Relaxed point defects in RuSi (P213)

Each is one defect in a periodic cell, named by the atoms that it adds and removes. Nearby atoms may have rearranged, and its site needn't be the most stable one. Unless it was free, the lattice is the bulk crystal's, which may come from another functional.

One interstitial H atom (HRu80Si80, charge +1), relaxed in r2SCAN:
161
Lattice="4.7053 9.4105 9.4105 9.4105 -4.7053 9.4105 4.7053 9.4105 -9.4105" pbc="T T T"
Ru 6.483 8.84 -6.488
H 6.019 10.451 -5.742
Si 5.116 7.458 -5.119
Si 7.493 8.978 -4.271
Si 7.471 13.713 -4.286
Ru 5.27 5.269 -4.137
Ru 5.274 9.985 -4.134
Ru 4.145 7.633 -2.921
Ru 8.855 7.613 -2.908
Ru 8.842 12.322 -2.927
Si 6.646 6.641 -2.764
Si 6.644 11.35 -2.751
Si 4.292 5.12 -1.939
Si 8.996 5.116 -1.937
Si 9.002 9.82 -1.932
Si 8.995 14.524 -1.941
Ru 6.493 4.143 -1.788
Ru 6.498 8.847 -1.789
Ru 11.202 8.844 -1.784
Ru 2.916 1.795 -0.572
Ru 7.622 6.494 -0.563
Ru 12.329 6.491 -0.563
Ru 7.626 11.198 -0.562
Si 5.122 2.766 -0.419
Si 5.12 7.474 -0.412
Si 9.824 7.472 -0.412
Si 9.825 12.174 -0.413
Si 2.776 4.306 0.406
Si 7.471 4.293 0.413
Si 12.169 4.284 0.403
Si 7.471 8.998 0.416
Si 12.179 8.998 0.417
Si 7.47 13.702 0.415
Ru 0.57 0.562 0.565
Ru 5.27 5.272 0.566
Ru 9.973 5.268 0.564
Ru 5.269 9.974 0.566
Ru 9.977 9.972 0.569
Ru 9.972 14.675 0.564
Ru 4.149 2.922 1.783
Ru 8.844 2.915 1.786
Ru 4.14 7.624 1.788
Ru 8.846 7.622 1.789
Ru 13.555 7.62 1.791
Ru 8.845 12.326 1.788
Ru 8.842 17.023 1.783
Si 6.647 1.938 1.937
Si 1.953 2.004 1.852
Si 6.644 6.647 1.938
Si 11.341 6.651 1.934
Si 6.644 11.349 1.939
Si 11.349 11.351 1.938
Si 11.349 16.039 1.935
Si 13.618 5.102 2.706
Si 4.306 0.411 2.766
Si 4.296 5.124 2.768
Si 8.991 5.118 2.764
Si 8.997 9.823 2.769
Si 13.698 9.833 2.761
Si 8.995 14.524 2.768
Ru 6.496 4.142 2.916
Ru 11.192 4.14 2.913
Ru 6.494 8.847 2.918
Ru 11.2 8.845 2.922
Ru 11.199 13.552 2.916
Ru 2.922 1.783 4.129
Ru 7.62 1.789 4.141
Ru 12.325 1.79 4.14
Ru 7.62 6.494 4.14
Ru 12.324 6.488 4.142
Ru 7.621 11.2 4.14
Ru 12.324 11.201 4.141
Ru 12.327 15.906 4.144
Si 5.133 2.768 4.291
Si 9.819 2.765 4.292
Si 5.118 7.472 4.291
Si 9.819 7.471 4.291
Si 14.466 7.557 4.305
Si 9.821 12.178 4.29
Si 14.525 12.183 4.291
Si 7.473 -0.413 5.121
Si 7.471 4.294 5.12
Si 12.167 4.288 5.119
Si 7.47 8.999 5.118
Si 12.165 9.006 5.129
Si 7.47 13.704 5.118
Si 12.176 13.703 5.119
Ru 5.268 0.559 5.273
Ru 9.974 0.564 5.272
Ru 5.267 5.268 5.27
Ru 9.972 5.269 5.271
Ru 5.269 9.975 5.271
Ru 9.971 9.976 5.272
Ru 14.675 9.981 5.272
Ru 14.681 14.678 5.272
Ru 8.847 -1.789 6.493
Ru 8.844 2.917 6.493
Ru 4.141 7.622 6.491
Ru 8.844 7.621 6.492
Ru 13.546 7.626 6.503
Ru 8.846 12.33 6.491
Ru 13.549 12.328 6.494
Si 6.648 -2.768 6.644
Si 6.646 1.936 6.645
Si 11.35 1.943 6.641
Si 6.643 6.643 6.642
Si 11.343 6.644 6.648
Si 6.644 11.354 6.637
Si 11.347 11.352 6.643
Si 16.056 11.352 6.644
Si 8.997 0.414 7.471
Si 8.995 5.117 7.473
Si 13.7 5.119 7.488
Si 8.996 9.821 7.47
Si 13.701 9.827 7.477
Ru 11.2 -0.56 7.622
Ru 6.49 4.137 7.621
Ru 11.198 4.144 7.622
Ru 6.493 8.847 7.621
Ru 11.195 8.847 7.624
Ru 15.904 8.847 7.622
Ru 15.903 13.551 7.62
Ru 7.623 1.787 8.847
Ru 12.329 1.796 8.841
Ru 7.618 6.494 8.845
Ru 12.325 6.497 8.849
Ru 12.324 11.2 8.845
Ru 17.032 11.197 8.843
Si 9.818 -1.934 8.987
Si 9.823 2.768 8.996
Si 5.119 7.466 8.99
Si 9.819 7.472 8.998
Si 14.529 7.473 9.001
Si 14.526 12.177 8.995
Si 7.471 4.29 9.822
Si 12.174 4.295 9.826
Si 7.476 8.998 9.816
Si 12.176 8.999 9.825
Ru 9.98 0.565 9.977
Ru 9.972 5.273 9.979
Ru 9.973 9.973 9.976
Ru 14.679 9.973 9.975
Ru 8.846 2.918 11.198
Ru 8.835 7.625 11.202
Ru 13.55 7.624 11.199
Si 11.351 1.944 11.348
Si 16.05 11.345 11.349
Si 11.349 6.644 11.35
Si 8.997 5.117 12.179
Si 13.703 5.119 12.178
Si 13.702 9.823 12.178
Ru 11.2 -0.562 12.335
Ru 11.199 4.143 12.328
Ru 11.2 8.844 12.329
Ru 15.904 8.847 12.328
Ru 12.326 1.791 13.55
Ru 12.327 6.495 13.551
Si 9.828 7.467 13.703
Si 14.528 7.472 13.701
Si 12.178 4.294 14.528
Si 13.703 5.117 16.88

One interstitial Al atom (AlRu36Si36, charge +3), loosely relaxed in r2SCAN:
73
Lattice="0 -4.7053 -9.4105 -9.4105 0 4.7053 -4.7053 9.4105 0" pbc="T T T"
Si -2.079 -0.214 -8.71
Ru -5.248 2.886 -7.613
Si -2.803 -2.809 -7.464
Si -5.052 -4.342 -6.692
Si -5.149 0.37 -6.643
Si -5.112 5.084 -6.647
Ru -7.603 -0.572 -6.478
Ru -2.924 -0.568 -6.466
Ru -7.576 4.129 -6.512
Ru -6.341 -3.013 -5.317
Ru -1.765 -2.934 -5.269
Ru -11.185 1.813 -5.257
Ru -6.472 1.818 -5.271
Si -4.226 -1.997 -5.091
Si -8.965 2.797 -5.096
Si -4.273 2.752 -5.094
Al -8.185 -1.886 -4.438
Si -1.92 -0.443 -4.269
Si -6.465 -0.26 -4.25
Si -11.295 4.24 -4.316
Si -6.583 4.269 -4.292
Ru -8.851 0.567 -4.152
Ru -8.78 -4.209 -4.127
Ru -4.137 0.526 -4.147
Ru -8.781 5.209 -4.131
Ru -4.12 5.23 -4.105
Ru -5.258 -1.871 -2.91
Ru -10.059 -1.812 -2.93
Ru -9.96 2.878 -2.888
Ru -5.225 2.869 -2.886
Ru -5.243 7.59 -2.911
Si -7.446 1.928 -2.762
Si -2.773 1.899 -2.784
Si -7.437 6.602 -2.776
Si -12.2 1.956 -2.737
Si -7.373 -3.004 -2.571
Si -5.108 0.347 -1.927
Si -9.804 0.384 -1.905
Si -9.767 5.077 -1.924
Si -5.09 5.081 -1.914
Ru -7.617 -0.651 -1.844
Ru -2.913 -0.621 -1.819
Ru -12.295 4.114 -1.757
Ru -7.565 4.11 -1.789
Ru -2.827 4.132 -1.72
Ru -1.824 1.633 -0.598
Ru -11.2 1.75 -0.55
Ru -6.491 1.728 -0.573
Ru -6.474 6.474 -0.574
Si -8.964 2.718 -0.463
Ru -11.158 6.446 -0.483
Si -8.987 -1.972 -0.397
Si -4.296 2.721 -0.435
Si -8.963 7.449 -0.429
Si -4.288 7.491 -0.419
Si -6.646 -0.46 0.384
Si -11.346 4.245 0.429
Si -6.606 4.254 0.401
Si -6.634 8.907 0.404
Ru -8.836 0.531 0.546
Ru -4.131 0.518 0.526
Ru -8.783 5.251 0.522
Ru -4.192 5.277 0.573
Ru -9.951 2.879 1.728
Ru -5.261 2.867 1.769
Ru -9.935 7.608 1.782
Si -12.174 6.642 1.944
Si -7.423 6.636 1.913
Si -7.469 1.913 1.967
Si -9.758 5.357 2.591
Si -9.772 0.373 2.773
Ru -12.283 8.829 2.887
Si -10.055 3.533 3.927

One interstitial Al atom (AlRu36Si36, charge +1), loosely relaxed in r2SCAN:
73
Lattice="0 -4.7053 -9.4105 -9.4105 0 4.7053 -4.7053 9.4105 0" pbc="T T T"
Ru -5.241 2.946 -7.69
Si -2.816 -2.773 -7.493
Si -5.068 -4.356 -6.698
Si -5.128 0.407 -6.674
Si -5.146 5.123 -6.709
Ru -7.583 4.184 -6.55
Ru -2.916 -0.56 -6.505
Ru -7.538 -0.599 -6.411
Ru -6.368 -3.031 -5.379
Ru -1.779 -2.902 -5.29
Ru -6.42 1.972 -5.34
Ru -11.172 1.795 -5.246
Si -4.261 -1.973 -5.131
Si -8.967 2.82 -5.118
Si -4.242 2.812 -5.089
Si -11.379 -0.374 -4.265
Si -1.906 -0.43 -4.316
Si -11.323 4.275 -4.32
Si -6.589 4.302 -4.32
Ru -8.798 -4.056 -4.211
Si -6.351 0.033 -4.247
Ru -4.096 0.55 -4.168
Ru -8.816 0.616 -4.13
Ru -8.799 5.239 -4.14
Ru -4.149 5.273 -4.149
Al -7.758 -1.645 -4.033
Ru -10.026 -1.808 -2.966
Ru -5.341 -1.836 -2.943
Ru -9.968 2.922 -2.902
Ru -5.257 2.887 -2.879
Ru -5.277 7.596 -2.908
Si -12.174 1.939 -2.786
Si -2.817 1.966 -2.799
Si -7.472 6.619 -2.774
Si -7.489 1.982 -2.743
Si -7.531 -3.048 -2.358
Si -9.829 0.395 -1.941
Si -5.12 0.363 -1.908
Si -9.778 5.114 -1.926
Si -5.107 5.102 -1.941
Ru -7.618 -0.597 -1.761
Ru -2.945 -0.616 -1.815
Ru -12.29 4.128 -1.779
Ru -7.595 4.142 -1.773
Ru -2.888 4.174 -1.781
Ru -1.939 1.702 -0.614
Ru -11.206 1.772 -0.594
Ru -6.517 1.762 -0.561
Ru -6.486 6.48 -0.573
Si -4.309 2.747 -0.454
Si -9.022 -1.915 -0.377
Si -8.994 2.739 -0.435
Ru -11.123 6.454 -0.438
Si -8.948 7.433 -0.388
Si -4.279 7.471 -0.445
Si -6.635 -0.437 0.448
Si -6.615 4.277 0.421
Si -6.675 8.948 0.382
Ru -4.18 0.515 0.527
Si -11.367 4.274 0.455
Ru -8.847 0.539 0.569
Ru -8.788 5.239 0.601
Ru -4.14 5.275 0.554
Ru -10.005 2.882 1.745
Ru -5.242 2.892 1.75
Ru -9.937 7.577 1.821
Si -7.445 1.923 1.921
Si -7.429 6.669 1.893
Si -12.164 6.614 1.965
Si -9.821 0.371 2.774
Si -9.767 5.138 2.778
Ru -12.308 8.819 2.895
Si -9.433 2.827 3.974

One interstitial Al atom (AlRu36Si36, charge +2, atomic moments summing to 1 μB), loosely relaxed in r2SCAN:
73
Lattice="0 -4.7053 -9.4105 -9.4105 0 4.7053 -4.7053 9.4105 0" pbc="T T T"
Ru -5.239 2.947 -7.682
Si -2.814 -2.772 -7.492
Si -5.069 -4.353 -6.695
Si -5.119 0.41 -6.68
Si -5.148 5.118 -6.701
Ru -2.911 -0.555 -6.506
Ru -7.582 4.182 -6.541
Ru -7.558 -0.593 -6.414
Ru -6.376 -3.025 -5.378
Ru -1.779 -2.902 -5.292
Ru -6.429 1.949 -5.349
Ru -11.172 1.793 -5.249
Si -4.265 -1.967 -5.132
Si -8.973 2.819 -5.121
Si -4.249 2.809 -5.091
Si -11.379 -0.373 -4.268
Si -1.906 -0.431 -4.313
Si -11.324 4.275 -4.322
Si -6.596 4.308 -4.312
Ru -8.807 -4.063 -4.201
Si -6.345 0.022 -4.244
Ru -4.095 0.55 -4.17
Ru -4.147 5.267 -4.152
Ru -8.807 0.615 -4.131
Ru -8.805 5.247 -4.145
Al -7.759 -1.646 -4.023
Ru -10.022 -1.8 -2.964
Ru -5.341 -1.837 -2.937
Ru -9.967 2.92 -2.903
Ru -5.259 2.889 -2.888
Ru -5.275 7.594 -2.908
Si -12.167 1.93 -2.787
Si -2.811 1.959 -2.798
Si -7.472 6.62 -2.774
Si -7.489 1.984 -2.742
Si -7.531 -3.053 -2.353
Si -9.829 0.402 -1.941
Si -5.118 0.366 -1.907
Si -9.777 5.113 -1.929
Si -5.105 5.102 -1.941
Ru -7.622 -0.601 -1.757
Ru -2.945 -0.612 -1.818
Ru -12.294 4.117 -1.789
Ru -7.593 4.146 -1.779
Ru -2.886 4.163 -1.786
Ru -1.927 1.699 -0.609
Ru -11.201 1.779 -0.582
Ru -6.514 1.764 -0.564
Ru -6.485 6.482 -0.571
Si -9.023 -1.917 -0.373
Si -8.986 2.744 -0.439
Si -4.309 2.751 -0.449
Ru -11.122 6.449 -0.436
Si -8.948 7.437 -0.388
Si -4.28 7.472 -0.443
Si -6.615 4.282 0.417
Si -6.675 8.944 0.384
Si -6.636 -0.433 0.452
Ru -4.176 0.52 0.531
Si -11.364 4.266 0.452
Ru -4.14 5.275 0.549
Ru -8.853 0.545 0.565
Ru -8.79 5.24 0.598
Ru -9.986 2.88 1.743
Ru -5.247 2.899 1.754
Ru -9.938 7.58 1.818
Si -7.447 1.923 1.918
Si -7.435 6.673 1.888
Si -12.165 6.615 1.962
Si -9.824 0.367 2.768
Si -9.774 5.142 2.771
Ru -12.31 8.821 2.895
Si -9.429 2.827 3.98

One interstitial C atom (CRu36Si36, charge +4), loosely relaxed in r2SCAN:
73
Lattice="0 -4.7053 -9.4105 -9.4105 0 4.7053 -4.7053 9.4105 0" pbc="T T T"
Ru -5.253 2.924 -7.616
Si -2.738 -2.795 -7.455
Si -5.116 -4.362 -6.618
Si -4.983 0.553 -6.581
Si -5.102 5.12 -6.643
Ru -7.611 -0.599 -6.476
Ru -2.868 -0.576 -6.494
Ru -7.611 4.152 -6.49
C -5.833 -1.183 -5.8
Ru -6.502 -2.965 -5.294
Ru -6.502 1.827 -5.269
Ru -1.776 -2.929 -5.242
Ru -11.215 1.776 -5.239
Si -9.054 -1.933 -5.108
Si -8.998 2.757 -5.12
Si -4.284 2.8 -5.085
Si -4.133 -1.903 -4.964
Si -11.351 -0.437 -4.273
Si -1.912 -0.414 -4.267
Si -11.369 4.203 -4.264
Si -6.648 4.287 -4.282
Ru -8.806 -4.14 -4.155
Ru -8.831 0.539 -4.158
Si -6.585 -0.258 -4.122
Ru -4.128 0.562 -4.113
Ru -4.138 5.25 -4.127
Ru -8.868 5.267 -4.148
Ru -9.954 -1.818 -2.901
Ru -5.279 -1.826 -2.861
Ru -9.958 2.888 -2.904
Ru -5.285 2.9 -2.89
Ru -5.278 7.585 -2.887
Si -12.161 1.943 -2.77
Si -2.764 1.931 -2.756
Si -7.49 -2.777 -2.723
Si -7.502 1.95 -2.737
Si -7.473 6.614 -2.723
Si -9.825 0.388 -1.939
Si -5.116 0.396 -1.887
Si -9.838 5.099 -1.925
Si -5.126 5.108 -1.928
Ru -7.604 -0.561 -1.771
Ru -2.922 -0.579 -1.754
Ru -12.309 4.14 -1.784
Ru -7.631 4.147 -1.779
Ru -2.909 4.144 -1.777
Ru -11.201 1.781 -0.561
Ru -6.518 1.783 -0.533
Ru -1.804 1.772 -0.549
Si -4.292 2.75 -0.463
Ru -11.2 6.47 -0.529
Ru -6.499 6.483 -0.532
Si -8.989 -1.956 -0.389
Si -9.009 2.753 -0.404
Si -8.995 7.442 -0.383
Si -4.298 7.451 -0.411
Si -6.655 -0.442 0.43
Si -11.351 4.269 0.424
Si -6.63 4.284 0.381
Si -6.661 8.997 0.441
Ru -8.883 0.515 0.549
Ru -4.167 0.59 0.587
Ru -8.836 5.231 0.617
Ru -4.15 5.237 0.591
Ru -9.972 2.885 1.807
Ru -5.307 2.896 1.8
Ru -9.974 7.595 1.807
Si -7.549 1.864 1.883
Si -7.466 6.669 1.925
Si -12.187 6.636 1.951
Si -9.846 0.377 2.784
Si -9.885 5.108 2.775
Ru -12.324 8.842 2.917

One interstitial C atom (CRu36Si36), loosely relaxed in r2SCAN:
73
Lattice="0 -4.7053 -9.4105 -9.4105 0 4.7053 -4.7053 9.4105 0" pbc="T T T"
Si -2.74 -2.759 -7.499
Ru -5.289 2.783 -7.548
Si -5.119 -4.276 -6.64
Si -5.088 0.425 -6.643
Si -5.156 5.018 -6.583
Ru -2.853 -0.55 -6.522
Ru -7.559 -0.487 -6.543
Ru -7.61 4.146 -6.482
Ru -1.775 -2.901 -5.292
Si -9.257 -1.602 -5.337
Ru -11.193 1.809 -5.274
Ru -6.412 -2.802 -5.245
Ru -6.496 1.788 -5.211
Si -4.229 -1.894 -5.096
Si -8.997 2.797 -5.106
Si -4.282 2.768 -5.129
Si -11.334 -0.392 -4.263
Si -6.618 -0.399 -4.286
Si -1.907 -0.398 -4.299
Si -11.359 4.329 -4.288
Si -6.627 4.296 -4.285
C -8.283 -2.603 -4.224
Ru -8.858 0.585 -4.152
Ru -4.11 0.567 -4.158
Ru -13.827 5.042 -4.156
Ru -8.821 5.294 -4.14
Ru -4.122 5.264 -4.148
Ru -9.895 -1.864 -2.929
Ru -5.22 -1.772 -2.881
Ru -9.964 2.928 -2.913
Ru -5.235 2.911 -2.907
Ru -5.253 7.608 -2.929
Si -7.444 1.945 -2.765
Si -12.176 1.96 -2.778
Si -2.763 1.961 -2.788
Si -7.447 6.66 -2.769
Si -7.354 -2.802 -2.685
Si -9.801 0.415 -1.93
Si -5.084 0.43 -1.928
Si -9.791 5.121 -1.928
Si -5.084 5.117 -1.939
Ru -7.597 -0.546 -1.756
Ru -2.878 -0.548 -1.786
Ru -12.299 4.182 -1.825
Ru -7.584 4.15 -1.804
Ru -2.878 4.173 -1.794
Ru -11.186 1.805 -0.573
Ru -6.475 1.804 -0.558
Ru -1.829 1.808 -0.599
Ru -6.472 6.479 -0.572
Ru -11.181 6.499 -0.523
Si -8.963 -1.946 -0.41
Si -8.972 2.772 -0.432
Si -4.272 2.779 -0.426
Si -8.97 7.484 -0.418
Si -4.309 7.488 -0.408
Si -6.627 -0.389 0.442
Si -11.34 4.287 0.398
Si -6.618 4.292 0.404
Si -6.655 8.94 0.421
Ru -8.825 5.279 0.527
Ru -4.108 5.263 0.541
Ru -8.83 0.586 0.579
Ru -4.122 0.566 0.565
Ru -9.951 2.924 1.768
Ru -5.233 2.92 1.778
Ru -9.936 7.622 1.786
Si -7.433 1.956 1.945
Si -12.171 6.684 1.937
Si -7.482 6.631 1.969
Si -9.823 5.202 2.694
Si -9.82 0.375 2.797
Ru -12.283 8.879 2.913

One interstitial C atom (CRu80Si80, charge +2), loosely relaxed in r2SCAN:
161
Lattice="4.7053 9.4105 9.4105 9.4105 -4.7053 9.4105 4.7053 9.4105 -9.4105" pbc="T T T"
Ru 6.458 8.81 -6.459
Si 5.103 7.464 -5.109
Si 7.458 8.991 -4.256
Si 7.476 13.702 -4.28
Ru 5.279 5.274 -4.148
Ru 5.265 9.985 -4.127
Ru 4.144 7.625 -2.917
Ru 8.853 7.62 -2.914
Ru 8.852 12.333 -2.892
Si 6.651 6.653 -2.773
Si 6.644 11.354 -2.752
Si 4.3 5.138 -1.954
Si 9.011 5.122 -1.938
Si 8.999 9.824 -1.927
Si 9.002 14.528 -1.932
Ru 6.528 4.173 -1.822
Ru 6.496 8.848 -1.786
Ru 11.199 8.854 -1.792
Ru 2.952 1.822 -0.598
Ru 7.63 6.501 -0.567
Ru 12.307 6.5 -0.573
Ru 7.618 11.198 -0.556
Si 5.188 2.837 -0.488
Si 5.123 7.475 -0.415
Si 9.831 7.474 -0.413
Si 9.824 12.176 -0.412
Si 2.766 4.338 0.421
Si 7.492 4.306 0.408
Si 12.167 4.294 0.41
Si 7.473 8.998 0.418
Si 12.171 8.995 0.412
Si 7.468 13.698 0.417
Ru 0.518 0.561 0.554
Ru 5.279 5.262 0.552
Ru 9.971 5.267 0.568
Ru 5.268 9.97 0.568
Ru 9.976 9.974 0.567
Ru 9.971 14.673 0.565
C 3.442 1.11 1.225
Ru 4.163 2.926 1.752
Ru 8.85 2.919 1.788
Ru 4.148 7.615 1.79
Ru 8.847 7.622 1.788
Ru 13.545 7.615 1.795
Ru 8.847 12.326 1.79
Ru 8.836 17.026 1.778
Si 6.687 1.93 1.943
Si 6.65 6.647 1.935
Si 11.342 6.645 1.941
Si 6.646 11.347 1.938
Si 11.353 11.344 1.936
Si 11.344 16.02 1.951
Si 1.822 1.873 2.081
Si 4.296 5.15 2.776
Si 8.997 5.119 2.77
Si 13.665 5.103 2.776
Si 8.997 9.823 2.766
Si 13.705 9.816 2.77
Si 8.996 14.525 2.766
Si 4.241 0.281 2.885
Ru 6.478 4.137 2.908
Ru 11.197 4.14 2.919
Ru 6.494 8.843 2.92
Ru 11.198 8.846 2.917
Ru 11.206 13.548 2.913
Ru 7.62 1.786 4.147
Ru 12.324 1.789 4.138
Ru 7.619 6.489 4.14
Ru 12.321 6.496 4.148
Ru 7.62 11.201 4.142
Ru 12.33 11.196 4.139
Ru 12.341 15.897 4.141
Ru 2.922 1.801 4.184
Si 5.144 2.771 4.328
Si 9.826 2.764 4.294
Si 5.121 7.469 4.294
Si 9.821 7.468 4.287
Si 14.511 7.491 4.317
Si 9.826 12.175 4.28
Si 14.533 12.171 4.287
Si 7.47 -0.416 5.121
Si 7.472 4.291 5.121
Si 12.172 4.294 5.124
Si 7.473 8.993 5.116
Si 12.176 8.997 5.119
Si 7.476 13.707 5.113
Si 12.189 13.699 5.106
Ru 5.266 0.558 5.278
Ru 9.977 0.56 5.273
Ru 5.27 5.265 5.275
Ru 9.971 5.268 5.274
Ru 5.27 9.968 5.271
Ru 9.979 9.972 5.266
Ru 14.683 9.969 5.268
Ru 14.688 14.67 5.273
Ru 8.849 -1.789 6.495
Ru 8.847 2.912 6.492
Ru 4.145 7.618 6.496
Ru 8.845 7.613 6.495
Ru 13.539 7.629 6.507
Ru 8.864 12.339 6.489
Ru 13.56 12.325 6.486
Si 6.645 -2.762 6.64
Si 11.35 1.94 6.638
Si 6.643 6.641 6.65
Si 11.344 6.646 6.648
Si 16.058 11.347 6.642
Si 6.637 11.358 6.597
Si 11.364 11.354 6.623
Si 6.645 1.939 6.652
Si 8.988 9.817 7.425
Si 9 0.411 7.472
Si 8.999 5.107 7.476
Si 13.7 5.118 7.48
Si 13.708 9.829 7.471
Ru 11.213 -0.575 7.624
Ru 6.504 4.141 7.628
Ru 11.203 4.136 7.619
Ru 6.503 8.847 7.642
Ru 15.902 8.845 7.628
Ru 11.193 8.86 7.641
Ru 15.907 13.549 7.622
Ru 7.627 1.786 8.847
Ru 12.33 1.795 8.839
Ru 12.323 6.494 8.85
Ru 12.323 11.214 8.839
Ru 17.025 11.193 8.844
Ru 7.62 6.486 8.854
Si 9.793 -1.917 8.99
Si 9.826 2.766 8.996
Si 9.828 7.438 8.976
Si 5.096 7.453 8.978
Si 14.53 7.467 8.998
Si 14.534 12.177 8.994
Si 7.473 4.281 9.826
Si 12.185 4.287 9.821
Si 12.214 8.991 9.824
Si 7.334 8.88 9.888
Ru 9.974 0.557 9.977
Ru 9.986 5.245 9.973
Ru 9.984 10.008 9.953
Ru 14.674 9.972 9.975
Ru 8.851 2.906 11.201
Ru 8.863 7.581 11.197
Ru 13.554 7.621 11.201
Si 11.351 1.939 11.348
Si 11.356 6.634 11.348
Si 16.05 11.348 11.347
Si 9.007 5.103 12.177
Si 13.703 5.114 12.178
Si 13.707 9.823 12.182
Ru 11.205 -0.583 12.322
Ru 11.206 4.134 12.33
Ru 15.905 8.845 12.33
Ru 11.188 8.854 12.325
Ru 12.328 1.785 13.551
Ru 12.328 6.496 13.552
Si 9.846 7.45 13.717
Si 14.528 7.471 13.7
Si 12.183 4.291 14.531
Si 13.695 5.117 16.882

One interstitial C atom (CRu80Si80, charge +3, atomic moments summing to 0.9 μB), loosely relaxed in r2SCAN:
161
Lattice="4.7053 9.4105 9.4105 9.4105 -4.7053 9.4105 4.7053 9.4105 -9.4105" pbc="T T T"
Ru 6.498 8.849 -6.495
Si 5.125 7.471 -5.121
Si 7.471 8.998 -4.289
Si 7.473 13.701 -4.282
Ru 5.262 5.253 -4.13
Ru 5.266 9.974 -4.139
Ru 4.153 7.633 -2.916
Ru 8.856 7.625 -2.924
Ru 8.852 12.325 -2.912
Si 6.67 6.66 -2.791
Si 6.647 11.349 -2.768
Si 9.011 5.116 -1.943
Si 4.433 5.255 -1.892
Si 9.002 9.826 -1.939
Si 9 14.525 -1.937
Ru 6.54 4.14 -1.802
Ru 11.206 8.847 -1.792
Ru 6.503 8.851 -1.792
C 3.598 3.572 -1.105
Ru 2.897 1.763 -0.602
Ru 7.633 6.499 -0.577
Ru 12.323 6.487 -0.568
Ru 7.624 11.198 -0.565
Si 5.132 7.508 -0.401
Si 9.828 7.472 -0.419
Si 9.824 12.178 -0.417
Si 5.259 2.822 -0.276
Si 7.513 4.308 0.423
Si 12.179 4.287 0.413
Si 7.477 9 0.411
Si 12.17 8.993 0.416
Si 7.476 13.7 0.41
Ru 0.585 0.568 0.55
Si 2.828 4.441 0.552
Ru 5.298 5.292 0.59
Ru 9.98 5.267 0.565
Ru 5.267 9.975 0.56
Ru 9.977 9.975 0.565
Ru 9.979 14.681 0.564
Ru 4.139 2.901 1.827
Ru 8.856 2.913 1.795
Ru 4.13 7.627 1.786
Ru 8.852 7.62 1.783
Ru 13.554 7.626 1.791
Ru 8.852 12.323 1.788
Ru 8.853 17.037 1.784
Si 6.66 6.649 1.943
Si 11.348 6.646 1.939
Si 6.645 11.348 1.929
Si 11.353 11.349 1.934
Si 11.35 16.054 1.937
Si 1.916 1.933 1.972
Si 6.668 1.914 1.963
Si 4.29 0.409 2.777
Si 4.31 5.121 2.803
Si 9.006 5.115 2.77
Si 13.705 5.12 2.764
Si 8.994 9.818 2.758
Si 13.706 9.827 2.764
Si 8.996 14.531 2.757
Ru 6.502 4.125 2.925
Ru 11.207 4.14 2.918
Ru 6.491 8.841 2.906
Ru 11.198 8.852 2.92
Ru 11.205 13.558 2.911
Ru 12.333 1.795 4.14
Ru 7.621 6.489 4.137
Ru 12.329 6.499 4.135
Ru 7.61 11.192 4.142
Ru 12.327 11.2 4.139
Ru 12.324 15.906 4.14
Ru 2.915 1.782 4.158
Ru 7.641 1.777 4.152
Si 9.837 12.17 4.24
Si 5.123 2.76 4.303
Si 9.836 2.762 4.294
Si 5.116 7.46 4.282
Si 9.825 7.47 4.282
Si 14.531 7.472 4.298
Si 14.532 12.171 4.287
Si 7.468 -0.423 5.114
Si 7.477 4.29 5.123
Si 12.18 4.304 5.117
Si 7.466 8.975 5.101
Si 12.176 9 5.119
Si 7.49 13.707 5.069
Si 12.192 13.7 5.112
Ru 5.239 9.941 5.235
Ru 9.989 0.546 5.295
Ru 5.276 0.562 5.271
Ru 5.271 5.262 5.269
Ru 9.975 5.272 5.264
Ru 9.963 9.995 5.275
Ru 14.682 9.967 5.266
Ru 14.679 14.677 5.267
Ru 8.854 -1.804 6.486
Ru 8.853 2.915 6.494
Ru 4.136 7.612 6.487
Ru 8.847 7.615 6.482
Ru 13.549 7.625 6.493
Ru 8.816 12.308 6.481
Ru 13.571 12.321 6.484
Si 6.641 -2.768 6.637
Si 6.645 1.941 6.642
Si 11.352 1.974 6.615
Si 6.643 6.636 6.638
Si 11.353 6.643 6.639
Si 6.576 11.277 6.57
Si 11.387 11.325 6.639
Si 16.052 11.343 6.643
Si 8.955 0.42 7.467
Si 8.993 5.121 7.465
Si 13.707 5.13 7.471
Si 9.003 9.771 7.481
Si 13.714 9.824 7.47
Ru 11.198 -0.602 7.609
Ru 6.498 4.141 7.622
Ru 11.194 4.161 7.615
Ru 6.485 8.845 7.605
Ru 15.908 8.844 7.622
Ru 11.205 8.85 7.62
Ru 15.91 13.55 7.622
Ru 7.622 1.788 8.85
Ru 12.319 1.831 8.835
Ru 7.619 6.497 8.845
Ru 12.326 6.502 8.846
Ru 17.035 11.197 8.844
Ru 12.34 11.203 8.855
Si 9.776 -1.929 8.997
Si 9.82 2.78 8.99
Si 5.114 7.465 8.988
Si 9.826 7.467 8.989
Si 14.531 7.475 8.994
Si 14.543 12.173 8.999
Si 7.475 4.294 9.821
Si 12.173 4.307 9.821
Si 7.462 8.944 9.833
Si 12.178 9 9.825
Ru 9.991 0.554 9.959
Ru 9.973 5.271 9.974
Ru 9.963 9.988 9.965
Ru 14.687 9.971 9.976
Ru 8.851 2.913 11.193
Ru 8.853 7.621 11.197
Ru 13.552 7.623 11.196
Si 11.35 6.646 11.342
Si 16.062 11.352 11.342
Si 11.329 1.961 11.361
Si 8.996 5.118 12.175
Si 13.693 5.119 12.163
Si 13.708 9.821 12.176
Ru 11.205 -0.557 12.333
Ru 11.193 4.148 12.326
Ru 11.199 8.85 12.32
Ru 15.903 8.844 12.323
Ru 12.32 6.495 13.543
Ru 12.324 1.79 13.551
Si 9.825 7.471 13.698
Si 14.517 7.464 13.678
Si 12.166 4.285 14.527
Si 13.682 5.101 16.873
